Relaxed structures from a DFT study of an O vacancy in amorphous In-Zn oxide (In:Zn = 1:2)

They can include metastable forms and reference structures, such as a clean host or a free molecule. Learned potentials proposed many of the starting structures, and made any amorphous part.

A periodic cell (In24O83Zn48, charge +2), relaxed in r2SCAN:
155
Lattice="12.6061 0 0 0 12.6061 0 0 0 12.6061" pbc="T T T"
Zn 4.827 8.261 0.126
O 12.568 8.405 0.327
Zn 4.255 12.479 0.275
In 8.037 9.962 0.367
Zn 1.216 11.877 0.422
O 10.185 10.253 0.491
O 9.598 4.942 0.63
Zn 11.818 6.678 0.634
Zn 8.159 3.672 0.858
In 11.826 1.463 1
O 4.246 1.801 1.049
O 12.557 4.925 0.956
O 6.05 9.528 0.993
O 7.019 5.451 1.093
Zn 2.497 2.684 1.182
In 8.659 6.762 1.367
Zn 8.746 0.575 1.542
O 1.223 1.233 1.668
O 7.61 2.143 1.83
In 5.013 5.067 1.773
O 1.906 7.163 1.787
O 4.785 7.17 1.866
O 0.745 10.722 1.862
O 7.857 11.442 1.938
Zn 11.323 10.901 2.012
Zn 0.805 8.772 2.12
O 4.099 11.92 2.113
O 10.641 0.128 2.215
O 10.705 2.734 2.187
Zn 1.437 5.332 2.2
Zn 5.895 11.184 2.204
O 3 4.227 2.301
O 10.621 6.732 2.333
In 11.02 4.667 2.533
O 8.156 8.321 2.69
Zn 2.466 11.173 2.792
Zn 4.412 1.172 2.881
In 6.135 8.356 3.023
Zn 3.28 7.547 3.15
Zn 8.674 10.192 3.319
O 5.506 3.962 3.453
Zn 1.307 1.174 3.612
O 2.916 9.46 3.589
O 10.674 9.879 3.562
Zn 10.709 1.489 3.692
O 0.187 4.851 3.741
Zn 11.045 7.968 3.726
In 7.005 2.454 3.792
O 6.037 10.294 3.926
O 0.399 8.204 4.045
O 5.715 0.859 4.244
O 3.052 1.939 4.277
In 3.611 4.042 4.41
O 1.482 11.895 4.433
O 8.978 1.705 4.515
O 2.765 6.094 4.496
O 12.403 1.814 4.659
Zn 0.851 6.44 4.744
O 5.024 7.809 4.71
O 10.23 4.486 4.939
Zn 4.369 9.716 5.001
In 1.384 9.794 5.092
O 8.707 10.739 5.181
Zn 6.206 11.788 5.205
Zn 9.088 0.054 5.45
In 12.195 3.762 5.523
O 7.169 3.336 5.715
O 10.655 7.771 5.689
In 10.567 9.984 5.752
Zn 0.058 12.592 5.81
In 3.538 0.668 5.917
Zn 9.15 3.173 5.888
Zn 9.617 6.092 5.877
O 4.4 11.402 6.063
In 3.786 6.929 6.185
O 4.345 4.682 6.278
O 2.845 8.986 6.348
O 10.815 12.57 6.366
O 0.353 5.559 6.471
O 12.5 10.298 6.515
O 7.428 12.557 6.55
In 6.361 5.067 6.623
O 7.897 6.455 6.666
O 1.656 0.456 6.894
Zn 8.042 10.769 7.128
Zn 11.754 6.994 7.178
In 6.887 1.781 7.303
O 6.414 9.854 7.283
O 4.767 1.529 7.396
O 11.795 2.76 7.416
Zn 6.887 8.059 7.379
O 2.262 3.347 7.479
O 5.414 6.822 7.632
O 8.948 2.481 7.712
O 10.34 5.752 7.83
O 9.839 10.17 7.798
Zn 10.449 1.16 7.88
Zn 0.941 2.044 7.864
Zn 4.687 10.427 7.857
O 2.606 6.904 7.965
In 1.63 5.144 8.212
Zn 2.043 8.779 8.152
In 4.194 3.348 8.339
O 6.306 3.792 8.322
Zn 2.087 12.139 8.521
Zn 11.022 4.107 8.613
Zn 8.776 6.435 8.627
O 0.028 7.983 8.595
In 11.941 10.008 8.596
O 8.028 8.159 9.097
O 3.862 9.049 9.169
O 1.352 10.445 9.181
O 3.948 11.755 9.156
In 4.321 7.005 9.407
O 1.344 1.091 9.532
O 7.049 1.251 9.452
O 3.571 5.007 9.515
Zn 9.005 9.73 9.545
Zn 5.156 0.584 9.581
In 7.852 3.365 9.637
O 0.043 4.812 9.558
O 10.681 0.538 9.746
Zn 12.586 6.807 10.14
O 4.251 2.222 10.242
O 9.867 3.699 10.164
O 7.966 5.626 10.3
O 10.86 9.896 10.365
Zn 12.426 0.911 10.569
In 3.065 10.398 10.607
Zn 7.398 7.585 10.808
Zn 2.575 1.532 10.94
Zn 7.532 0.116 11.005
O 8.248 10.879 10.993
Zn 10.038 2.028 11.053
O 5.532 7.131 11.188
Zn 9.694 5.342 11.297
O 1.582 6.137 11.327
Zn 3.135 4.783 11.372
O 11.074 6.712 11.352
In 10.312 11.655 11.455
In 0.299 4.268 11.606
O 5.715 0.283 11.701
O 7.233 3.352 11.667
Zn 6.444 5.326 11.729
O 11.842 2.477 11.755
O 2.648 12.207 11.79
O 2.071 3.176 11.927
In 5.436 2.41 12.041
Zn 10.849 8.716 11.96
O 9.116 0.731 12.143
O 3.146 9.032 12.139
O 12.161 12.424 12.185
O 8.598 8.029 12.272
O 4.749 4.476 12.372
Zn 1.82 7.683 12.473

A periodic cell (In24O83Zn48, charge +2), relaxed in HSE06:
155
Lattice="12.6061 0 0 0 12.6061 0 0 0 12.6061" pbc="T T T"
Zn 4.842 8.264 0.118
O 12.597 8.407 0.326
Zn 1.187 11.782 0.346
Zn 4.226 12.487 0.268
In 8.046 9.972 0.351
O 10.19 10.265 0.471
O 9.59 4.948 0.639
Zn 11.819 6.689 0.619
Zn 8.138 3.681 0.854
O 12.577 4.943 0.94
In 11.867 1.456 1.013
O 4.252 1.799 1.039
O 6.073 9.518 0.994
O 7.018 5.454 1.086
Zn 2.511 2.694 1.184
In 8.651 6.763 1.375
Zn 8.755 0.567 1.547
O 1.233 1.274 1.702
In 5.024 5.071 1.772
O 1.924 7.165 1.794
O 0.741 10.72 1.845
O 7.648 2.154 1.857
O 4.799 7.164 1.863
O 7.87 11.419 1.93
Zn 11.311 10.909 2.023
Zn 0.831 8.772 2.134
O 4.098 11.914 2.104
O 10.658 0.145 2.212
O 10.752 2.747 2.175
Zn 1.447 5.338 2.214
Zn 5.896 11.163 2.203
O 3.016 4.235 2.31
O 10.62 6.729 2.314
In 11.042 4.676 2.486
O 8.145 8.264 2.749
Zn 2.445 11.197 2.796
Zn 4.414 1.158 2.876
In 6.132 8.349 3.022
Zn 3.293 7.546 3.163
Zn 8.659 10.162 3.328
O 5.523 3.959 3.437
Zn 1.31 1.207 3.64
O 2.881 9.474 3.578
O 10.665 9.866 3.56
Zn 10.709 1.523 3.682
O 0.163 4.861 3.737
Zn 11.044 7.956 3.721
In 7.017 2.449 3.798
O 6.038 10.279 3.925
O 0.394 8.199 4.051
O 5.748 0.85 4.2
O 3.077 1.939 4.302
In 3.643 4.042 4.399
O 1.433 11.889 4.428
O 8.986 1.702 4.523
O 2.764 6.074 4.501
O 12.398 1.843 4.676
Zn 0.856 6.43 4.748
O 4.973 7.812 4.673
O 10.216 4.482 4.974
Zn 4.342 9.727 4.976
In 1.365 9.794 5.086
O 8.726 10.742 5.182
Zn 6.193 11.798 5.194
Zn 9.106 0.058 5.476
In 12.164 3.781 5.523
O 7.151 3.319 5.723
O 10.651 7.76 5.687
In 10.558 9.951 5.748
Zn 0.05 0.002 5.806
In 3.54 0.685 5.946
Zn 9.132 3.164 5.896
Zn 9.605 6.094 5.894
O 4.384 11.418 6.043
In 3.784 6.923 6.174
O 4.357 4.684 6.258
O 2.822 8.977 6.326
O 10.823 12.591 6.397
O 0.352 5.548 6.477
O 12.478 10.271 6.506
O 7.424 12.56 6.544
In 6.356 5.049 6.633
O 7.88 6.431 6.681
O 1.663 0.462 6.894
Zn 8.037 10.763 7.104
Zn 11.752 6.982 7.184
In 6.89 1.772 7.313
O 6.413 9.847 7.274
O 4.776 1.548 7.394
O 11.803 2.781 7.427
Zn 6.879 8.052 7.4
O 2.285 3.351 7.529
O 5.401 6.817 7.614
O 8.93 2.485 7.728
O 10.336 5.764 7.85
O 9.843 10.152 7.79
Zn 4.691 10.429 7.84
Zn 10.449 1.184 7.897
Zn 0.949 2.053 7.861
O 2.609 6.885 7.947
Zn 2.04 8.763 8.133
In 1.631 5.142 8.211
O 6.307 3.794 8.334
In 4.208 3.351 8.359
Zn 2.074 12.139 8.528
Zn 11.025 4.122 8.63
Zn 8.757 6.429 8.634
O 0.028 7.977 8.598
In 11.941 9.989 8.58
O 8.026 8.164 9.106
O 3.856 9.035 9.145
O 3.947 11.746 9.147
O 1.346 10.437 9.169
In 4.324 7.004 9.386
O 1.329 1.089 9.534
O 7.043 1.252 9.451
O 3.59 5.019 9.516
Zn 9.018 9.729 9.542
Zn 5.152 0.577 9.6
In 7.849 3.356 9.641
O 0.06 4.813 9.571
O 10.669 0.558 9.766
O 4.247 2.222 10.244
O 9.852 3.702 10.173
Zn 12.585 6.799 10.151
O 7.96 5.625 10.309
O 10.875 9.93 10.351
Zn 12.411 0.926 10.57
In 3.069 10.377 10.573
Zn 7.398 7.585 10.814
Zn 2.567 1.533 10.928
Zn 7.528 0.123 11.014
O 8.252 10.883 10.992
Zn 10.05 2.043 11.083
O 5.525 7.127 11.166
Zn 9.687 5.353 11.31
O 1.584 6.133 11.333
Zn 3.145 4.785 11.367
O 11.061 6.742 11.353
In 10.303 11.673 11.449
In 0.323 4.263 11.611
O 5.703 0.29 11.698
O 7.216 3.341 11.659
Zn 6.434 5.324 11.726
O 11.856 2.486 11.776
O 2.64 12.173 11.768
O 2.081 3.176 11.923
Zn 10.908 8.76 11.95
In 5.424 2.411 12.034
O 9.109 0.73 12.144
O 3.163 9.027 12.104
O 12.152 12.432 12.182
O 8.559 8.031 12.303
O 4.749 4.469 12.386
Zn 1.841 7.678 12.481

A periodic cell (In24O83Zn48, charge +2), relaxed in r2SCAN:
155
Lattice="12.6061 0 0 0 12.6061 0 0 0 12.6061" pbc="T T T"
Zn 4.87 8.28 0.168
O 12.568 8.404 0.286
Zn 4.298 12.488 0.283
In 8.058 9.985 0.363
O 10.21 10.266 0.499
Zn 1.256 11.912 0.451
O 9.617 4.972 0.622
Zn 11.821 6.666 0.604
Zn 8.194 3.69 0.867
O 12.564 4.915 0.941
In 11.848 1.482 0.998
O 6.093 9.523 1.03
O 4.278 1.807 1.07
O 7.04 5.477 1.11
Zn 2.53 2.686 1.185
In 8.681 6.785 1.384
Zn 8.779 0.582 1.55
O 1.25 1.234 1.667
O 1.878 7.151 1.723
O 7.641 2.154 1.832
In 5.051 5.082 1.793
O 0.798 10.711 1.868
O 4.815 7.191 1.98
Zn 11.359 10.917 2.007
O 7.891 11.448 1.954
Zn 0.756 8.763 2.069
O 4.134 11.915 2.116
O 10.679 0.138 2.219
O 10.733 2.745 2.2
Zn 1.448 5.313 2.163
Zn 5.928 11.171 2.227
O 3.027 4.239 2.308
O 10.661 6.742 2.331
In 11.046 4.678 2.547
O 8.185 8.306 2.752
Zn 2.526 11.125 2.797
Zn 4.442 1.158 2.897
Zn 3.2 7.578 3.061
In 6.17 8.348 3.136
Zn 8.722 10.19 3.318
O 5.541 3.96 3.46
Zn 1.345 1.154 3.612
O 3.05 9.437 3.633
O 10.726 9.886 3.557
Zn 10.748 1.489 3.703
O 0.241 4.861 3.74
Zn 11.091 7.974 3.723
In 7.034 2.439 3.797
O 0.464 8.21 4.016
O 6.054 10.306 3.956
O 5.739 0.85 4.271
O 3.081 1.94 4.279
In 3.641 4.044 4.397
O 1.539 11.876 4.43
O 9.009 1.686 4.518
O 2.855 6.172 4.464
O 12.447 1.812 4.66
Zn 0.911 6.444 4.743
O 10.276 4.479 4.919
O 5.397 7.853 5.059
Zn 4.435 9.714 5.091
In 1.438 9.786 5.087
O 8.747 10.724 5.186
Zn 6.239 11.782 5.259
Zn 9.118 0.042 5.471
In 12.243 3.764 5.522
O 7.205 3.318 5.716
O 10.702 7.774 5.672
In 10.62 9.992 5.749
Zn 9.647 6.097 5.832
Zn 0.106 12.581 5.82
In 3.584 0.687 5.929
Zn 9.189 3.169 5.878
O 4.422 11.419 6.113
In 3.823 6.914 6.205
O 4.353 4.675 6.262
O 2.887 8.963 6.343
O 10.859 12.576 6.365
O 0.399 5.572 6.467
O 7.894 6.472 6.536
O 12.556 10.308 6.506
In 6.381 5.043 6.607
O 7.478 12.536 6.595
Zn 6.707 8.052 6.811
O 1.695 0.47 6.901
Zn 8.095 10.716 7.15
Zn 11.764 6.983 7.181
O 6.434 9.853 7.21
In 6.935 1.775 7.324
O 4.806 1.538 7.417
O 11.826 2.782 7.416
O 2.289 3.358 7.525
O 5.463 6.776 7.65
O 8.993 2.493 7.707
O 10.298 5.78 7.806
O 9.904 10.167 7.795
Zn 10.488 1.171 7.877
Zn 0.964 2.052 7.878
Zn 4.765 10.442 7.91
O 2.651 6.913 7.989
In 1.662 5.164 8.24
Zn 2.097 8.785 8.162
O 6.334 3.787 8.311
In 4.225 3.352 8.365
Zn 8.71 6.563 8.52
Zn 2.142 12.144 8.522
Zn 11.004 4.139 8.589
O 0.051 7.984 8.582
In 11.985 10.012 8.596
O 8.017 8.227 9.098
O 3.914 9.06 9.184
O 1.402 10.444 9.178
O 3.998 11.765 9.188
In 4.404 7.019 9.417
O 1.382 1.087 9.539
O 7.089 1.281 9.474
O 0.04 4.826 9.54
O 3.624 5.024 9.534
Zn 5.2 0.602 9.609
In 7.871 3.414 9.646
Zn 9.05 9.724 9.553
O 10.718 0.548 9.745
Zn 12.582 6.816 10.126
O 9.888 3.718 10.165
O 4.285 2.234 10.269
O 7.965 5.648 10.265
O 10.9 9.915 10.367
Zn 12.462 0.907 10.573
In 3.102 10.402 10.626
Zn 7.428 7.618 10.786
Zn 7.579 0.141 11.017
Zn 2.606 1.538 10.95
Zn 10.068 2.042 11.036
O 8.288 10.904 11.002
O 5.566 7.153 11.233
Zn 9.681 5.378 11.273
O 1.589 6.132 11.305
O 11.076 6.724 11.334
Zn 3.165 4.793 11.38
In 10.35 11.667 11.461
In 0.317 4.269 11.584
O 5.762 0.304 11.722
O 11.872 2.478 11.747
O 7.259 3.383 11.682
Zn 6.475 5.353 11.74
O 2.687 12.213 11.805
O 2.096 3.187 11.933
Zn 10.831 8.716 11.95
In 5.472 2.43 12.068
O 9.164 0.751 12.154
O 3.18 9.031 12.16
O 12.198 12.431 12.199
O 8.625 8.046 12.287
O 4.773 4.497 12.396
Zn 1.824 7.697 12.417

A periodic cell (In24O83Zn48, charge +2), relaxed in HSE06:
155
Lattice="12.6061 0 0 0 12.6061 0 0 0 12.6061" pbc="T T T"
Zn 4.882 8.29 0.155
O 12.582 8.399 0.288
Zn 4.278 12.495 0.274
In 8.071 9.994 0.352
Zn 1.24 11.886 0.42
O 10.217 10.28 0.485
O 9.606 4.98 0.632
Zn 11.812 6.669 0.592
Zn 8.17 3.701 0.864
O 12.576 4.927 0.93
In 11.871 1.486 1.006
O 6.115 9.514 1.024
O 4.282 1.805 1.061
O 7.035 5.486 1.105
Zn 2.54 2.691 1.184
In 8.673 6.787 1.389
Zn 8.787 0.577 1.555
O 1.255 1.252 1.682
O 1.888 7.155 1.729
In 5.06 5.087 1.793
O 7.675 2.165 1.858
O 0.803 10.711 1.856
O 7.905 11.428 1.948
O 4.824 7.188 1.987
Zn 11.353 10.928 2.018
Zn 0.769 8.763 2.073
O 4.139 11.907 2.105
O 10.695 0.157 2.216
O 10.775 2.761 2.196
Zn 1.451 5.319 2.174
Zn 5.935 11.15 2.225
O 3.034 4.244 2.316
O 10.655 6.738 2.321
In 11.061 4.688 2.515
O 8.175 8.264 2.792
Zn 2.522 11.129 2.801
Zn 4.446 1.142 2.892
Zn 3.207 7.573 3.07
In 6.168 8.341 3.135
Zn 8.714 10.166 3.327
O 5.553 3.952 3.44
Zn 1.348 1.169 3.629
O 3.032 9.439 3.632
O 10.722 9.878 3.558
Zn 10.749 1.517 3.697
O 0.219 4.87 3.738
Zn 11.091 7.966 3.722
In 7.045 2.431 3.803
O 0.461 8.207 4.019
O 6.056 10.29 3.955
O 5.769 0.84 4.235
O 3.103 1.935 4.297
In 3.67 4.038 4.382
O 1.505 11.863 4.425
O 9.015 1.678 4.525
O 2.855 6.16 4.466
O 12.45 1.835 4.67
Zn 0.915 6.436 4.747
O 10.264 4.474 4.943
O 5.372 7.848 5.044
Zn 4.419 9.717 5.08
In 1.425 9.783 5.083
O 8.765 10.723 5.191
Zn 6.229 11.789 5.252
Zn 9.133 0.043 5.5
In 12.216 3.778 5.52
O 7.188 3.301 5.72
O 10.698 7.765 5.671
In 10.615 9.964 5.748
Zn 9.634 6.096 5.845
Zn 0.105 12.59 5.817
Zn 9.172 3.158 5.881
In 3.589 0.7 5.953
O 4.412 11.431 6.099
O 4.36 4.675 6.235
In 3.816 6.901 6.197
O 2.866 8.948 6.326
O 10.87 12.594 6.389
O 0.397 5.561 6.471
O 7.872 6.45 6.537
O 12.54 10.284 6.498
In 6.373 5.023 6.611
O 7.474 12.534 6.595
Zn 6.671 8.037 6.763
O 1.705 0.475 6.899
Zn 8.089 10.702 7.129
Zn 11.759 6.971 7.186
O 6.431 9.836 7.201
In 6.939 1.765 7.334
O 4.816 1.557 7.412
O 11.835 2.803 7.421
O 2.312 3.364 7.571
O 5.447 6.762 7.633
O 8.977 2.493 7.715
O 10.287 5.791 7.818
O 9.912 10.157 7.788
Zn 10.489 1.189 7.891
Zn 0.974 2.06 7.873
Zn 4.771 10.439 7.904
O 2.651 6.893 7.975
Zn 2.094 8.768 8.148
In 1.659 5.16 8.238
O 6.335 3.788 8.318
In 4.238 3.355 8.386
Zn 8.683 6.568 8.52
Zn 2.133 12.146 8.528
Zn 11.004 4.153 8.6
O 0.049 7.979 8.585
In 11.985 9.995 8.584
O 8.034 8.237 9.123
O 3.903 9.047 9.17
O 1.396 10.439 9.166
O 3.999 11.756 9.184
In 4.411 7.021 9.398
O 1.369 1.086 9.539
O 7.085 1.286 9.474
O 3.645 5.037 9.536
Zn 5.198 0.596 9.63
O 0.053 4.827 9.55
Zn 9.07 9.732 9.557
In 7.864 3.412 9.651
O 10.71 0.564 9.762
Zn 12.576 6.808 10.136
O 9.869 3.72 10.168
O 4.283 2.236 10.271
O 7.954 5.645 10.272
O 10.92 9.95 10.359
Zn 12.45 0.92 10.576
In 3.095 10.388 10.6
Zn 7.432 7.621 10.797
Zn 2.6 1.539 10.938
Zn 7.58 0.153 11.028
O 8.296 10.914 11.008
Zn 10.079 2.053 11.053
O 5.56 7.154 11.213
Zn 9.67 5.385 11.281
O 1.587 6.128 11.312
O 11.061 6.745 11.335
Zn 3.172 4.795 11.375
In 10.347 11.684 11.462
In 0.337 4.268 11.589
O 5.756 0.315 11.72
O 7.239 3.374 11.677
Zn 6.462 5.355 11.737
O 11.882 2.492 11.763
O 2.682 12.192 11.788
O 2.102 3.187 11.929
Zn 10.871 8.752 11.943
In 5.458 2.434 12.062
O 3.191 9.029 12.129
O 9.163 0.754 12.157
O 12.19 12.447 12.201
O 8.604 8.051 12.315
O 4.77 4.494 12.411
Zn 1.836 7.695 12.424

A periodic cell (In24O83Zn48, charge +2), relaxed in r2SCAN:
155
Lattice="12.6061 0 0 0 12.6061 0 0 0 12.6061" pbc="T T T"
In 6.025 2.275 0.08
Zn 4.845 8.278 0.152
In 8.036 10.021 0.344
Zn 4.264 12.511 0.277
O 12.515 8.399 0.386
O 9.743 5.108 0.538
Zn 11.76 6.631 0.524
O 10.191 10.333 0.476
Zn 1.202 11.969 0.464
Zn 8.501 3.708 0.904
In 11.834 1.608 0.971
O 0.019 4.946 0.953
O 6.07 9.554 1.015
O 4.296 1.771 1.133
Zn 2.576 2.716 1.206
O 7.145 5.431 1.164
In 8.711 6.832 1.372
Zn 8.787 0.565 1.51
O 1.218 1.311 1.661
O 7.547 2.187 1.709
In 5.093 5.105 1.78
O 1.944 7.222 1.783
O 4.835 7.183 1.899
O 0.751 10.761 1.881
O 7.873 11.48 1.939
Zn 11.329 10.97 2.002
O 10.539 2.854 2.097
Zn 0.765 8.78 2.12
O 4.103 11.889 2.099
O 10.68 0.226 2.182
Zn 1.499 5.389 2.169
Zn 5.912 11.201 2.241
O 3.064 4.283 2.283
O 10.655 6.76 2.363
In 11.115 4.727 2.581
O 8.194 8.348 2.736
Zn 2.487 11.142 2.781
Zn 4.367 1.101 2.949
In 6.172 8.369 3.067
Zn 3.302 7.573 3.154
Zn 8.684 10.219 3.322
O 5.527 3.955 3.444
Zn 1.303 1.199 3.599
Zn 10.707 1.585 3.646
O 2.959 9.47 3.63
O 10.696 9.946 3.553
Zn 11.053 8.027 3.722
In 6.999 2.467 3.775
O 0.274 4.841 3.751
O 6.059 10.3 3.952
O 5.836 0.781 4.11
O 0.413 8.239 4.056
O 3.06 1.954 4.268
O 8.96 1.749 4.442
In 3.627 4.059 4.399
O 2.806 6.124 4.5
O 1.623 11.966 4.47
O 12.387 1.851 4.62
Zn 0.892 6.472 4.739
O 5.087 7.818 4.777
O 10.275 4.512 4.94
Zn 4.404 9.706 5.054
In 1.414 9.817 5.102
O 8.71 10.781 5.177
Zn 6.21 11.797 5.232
Zn 9.069 0.108 5.418
In 12.25 3.795 5.553
O 7.178 3.372 5.69
O 10.639 7.829 5.672
In 10.572 10.037 5.743
Zn 0.037 0.005 5.833
In 3.419 0.584 5.877
Zn 9.152 3.207 5.867
Zn 9.624 6.127 5.867
O 4.414 11.393 6.102
In 3.808 6.939 6.22
O 10.784 0.021 6.344
O 4.367 4.701 6.266
O 2.841 8.975 6.361
O 0.362 5.627 6.463
O 12.515 10.414 6.471
O 7.44 12.584 6.549
In 6.384 5.091 6.644
O 7.903 6.492 6.67
O 1.605 0.462 6.943
Zn 11.753 7.05 7.139
Zn 8.069 10.803 7.135
O 4.731 1.578 7.186
In 6.844 1.798 7.276
O 6.442 9.889 7.319
O 11.784 2.779 7.401
O 2.175 3.416 7.351
Zn 6.862 8.08 7.421
O 8.917 2.491 7.675
O 5.421 6.814 7.695
O 10.348 5.803 7.812
O 9.87 10.205 7.797
Zn 10.428 1.204 7.876
Zn 0.934 2.083 7.889
Zn 4.742 10.487 7.933
O 2.635 6.918 8.009
In 4.139 3.339 8.161
In 1.616 5.185 8.239
Zn 2.075 8.796 8.173
O 6.281 3.768 8.301
O 0.032 8.063 8.522
Zn 11.04 4.151 8.586
Zn 8.785 6.478 8.619
In 11.975 10.079 8.572
Zn 2.127 12.182 8.573
O 8.035 8.188 9.126
O 3.903 9.06 9.198
O 1.392 10.472 9.185
O 3.998 11.817 9.237
O 7.042 1.263 9.431
O 1.334 1.126 9.54
O 0.036 4.827 9.538
O 3.558 4.961 9.493
In 4.295 6.973 9.482
In 7.843 3.369 9.609
Zn 9.057 9.733 9.551
O 10.674 0.629 9.755
Zn 5.174 0.681 9.771
O 4.149 2.288 10.111
O 9.862 3.754 10.088
Zn 12.54 6.905 10.085
O 7.93 5.638 10.274
O 10.91 9.974 10.355
Zn 12.409 1.062 10.575
In 3.084 10.393 10.631
Zn 7.359 7.594 10.816
Zn 7.608 0.132 10.918
Zn 2.608 1.442 10.951
O 8.285 10.916 10.971
Zn 10.043 2.143 11.079
Zn 3.717 4.018 11.129
Zn 9.723 5.401 11.193
O 1.43 6.324 11.22
O 10.996 6.859 11.258
O 5.524 7.077 11.253
In 10.358 11.727 11.435
In 0.527 4.381 11.574
O 11.879 2.638 11.741
O 7.545 3.3 11.711
O 5.823 0.348 11.801
Zn 6.615 5.263 11.791
O 2.662 12.208 11.82
O 2.161 3.125 11.942
Zn 10.869 8.792 11.963
O 9.145 0.781 12.137
O 3.16 9.057 12.181
O 12.179 12.543 12.188
O 8.551 8.086 12.28
O 5.055 4.243 12.46
Zn 1.8 7.713 12.462

A periodic cell (In24O83Zn48, charge +2), relaxed in HSE06:
155
Lattice="12.6061 0 0 0 12.6061 0 0 0 12.6061" pbc="T T T"
In 6.019 2.272 0.093
Zn 4.86 8.277 0.141
In 8.046 10.026 0.334
Zn 4.242 12.519 0.277
O 12.557 8.419 0.381
Zn 1.187 11.923 0.413
Zn 11.791 6.662 0.515
O 10.197 10.341 0.461
O 9.731 5.095 0.563
Zn 8.447 3.729 0.899
O 0.04 4.97 0.934
In 11.859 1.598 0.98
O 6.089 9.546 1.014
O 4.297 1.769 1.136
Zn 2.583 2.722 1.204
O 7.142 5.439 1.161
In 8.708 6.833 1.377
Zn 8.793 0.559 1.511
O 1.221 1.336 1.683
O 7.541 2.188 1.714
In 5.1 5.106 1.784
O 1.97 7.222 1.789
O 4.851 7.175 1.89
O 0.753 10.766 1.861
O 7.885 11.46 1.93
Zn 11.325 10.976 2.011
O 10.591 2.855 2.098
Zn 0.81 8.788 2.129
O 4.1 11.884 2.095
O 10.688 0.236 2.181
Zn 1.509 5.394 2.185
Zn 5.913 11.183 2.238
O 3.073 4.282 2.296
O 10.657 6.766 2.335
In 11.131 4.738 2.508
O 8.181 8.305 2.775
Zn 2.469 11.166 2.794
Zn 4.362 1.09 2.95
In 6.168 8.367 3.056
Zn 3.323 7.567 3.174
Zn 8.678 10.194 3.326
O 5.539 3.951 3.434
Zn 1.3 1.223 3.621
Zn 10.709 1.608 3.642
O 2.919 9.479 3.621
O 10.692 9.933 3.552
O 0.235 4.859 3.739
Zn 11.058 8.015 3.715
In 7 2.457 3.781
O 6.053 10.285 3.951
O 5.847 0.779 4.088
O 0.412 8.231 4.058
O 3.078 1.949 4.292
O 8.958 1.742 4.437
In 3.655 4.056 4.394
O 2.8 6.097 4.511
O 1.555 11.952 4.464
O 12.384 1.882 4.63
Zn 0.892 6.46 4.743
O 5.021 7.815 4.72
O 10.249 4.509 4.973
Zn 4.374 9.717 5.027
In 1.393 9.812 5.1
O 8.731 10.781 5.176
Zn 6.197 11.805 5.222
Zn 9.088 0.11 5.436
In 12.204 3.814 5.54
O 7.159 3.354 5.695
O 10.64 7.816 5.668
In 10.564 10.002 5.74
Zn 0.039 0.005 5.823
In 3.439 0.616 5.914
Zn 9.13 3.194 5.867
Zn 9.612 6.13 5.883
O 4.396 11.409 6.083
In 3.805 6.934 6.208
O 4.383 4.697 6.254
O 2.821 8.967 6.343
O 10.797 0.042 6.362
O 0.359 5.607 6.466
O 12.493 10.381 6.469
O 7.438 12.588 6.538
In 6.383 5.075 6.651
O 7.887 6.472 6.684
O 1.621 0.465 6.936
Zn 11.753 7.034 7.146
Zn 8.064 10.8 7.11
O 4.752 1.595 7.204
In 6.857 1.79 7.289
O 6.441 9.886 7.315
O 11.795 2.801 7.405
O 2.21 3.415 7.398
Zn 6.857 8.076 7.445
O 8.907 2.492 7.686
O 5.407 6.815 7.673
O 10.345 5.814 7.832
O 9.873 10.193 7.788
Zn 10.436 1.223 7.886
Zn 0.943 2.089 7.874
Zn 4.743 10.49 7.92
O 2.637 6.898 7.989
In 4.161 3.35 8.181
In 1.62 5.178 8.234
Zn 2.073 8.779 8.159
O 6.295 3.775 8.313
O 0.03 8.053 8.528
Zn 11.044 4.164 8.6
Zn 8.769 6.47 8.629
In 11.974 10.057 8.56
Zn 2.11 12.18 8.577
O 8.037 8.192 9.133
O 3.891 9.047 9.18
O 1.384 10.465 9.176
O 3.996 11.809 9.232
O 7.041 1.261 9.433
O 1.32 1.123 9.535
O 0.055 4.829 9.544
O 3.579 4.974 9.5
In 4.299 6.974 9.46
Zn 9.066 9.737 9.548
In 7.844 3.36 9.618
O 10.668 0.64 9.769
Zn 5.17 0.684 9.78
O 4.147 2.291 10.109
O 9.852 3.756 10.1
Zn 12.535 6.894 10.098
O 7.936 5.64 10.291
O 10.921 10.004 10.343
Zn 12.401 1.067 10.576
In 3.084 10.383 10.602
Zn 7.364 7.595 10.821
Zn 7.603 0.139 10.932
Zn 2.598 1.451 10.933
O 8.289 10.92 10.974
Zn 10.061 2.149 11.094
Zn 3.723 4.021 11.133
Zn 9.72 5.405 11.22
O 1.423 6.319 11.233
O 5.52 7.076 11.227
O 10.989 6.879 11.277
In 10.351 11.74 11.433
In 0.541 4.379 11.574
O 7.515 3.295 11.704
O 5.817 0.359 11.81
O 11.894 2.639 11.758
Zn 6.594 5.267 11.787
O 2.661 12.195 11.799
O 2.165 3.13 11.938
Zn 10.933 8.835 11.956
O 9.143 0.783 12.138
O 3.181 9.056 12.143
O 12.17 12.547 12.186
O 8.515 8.083 12.31
O 5.05 4.238 12.479
Zn 1.829 7.709 12.466
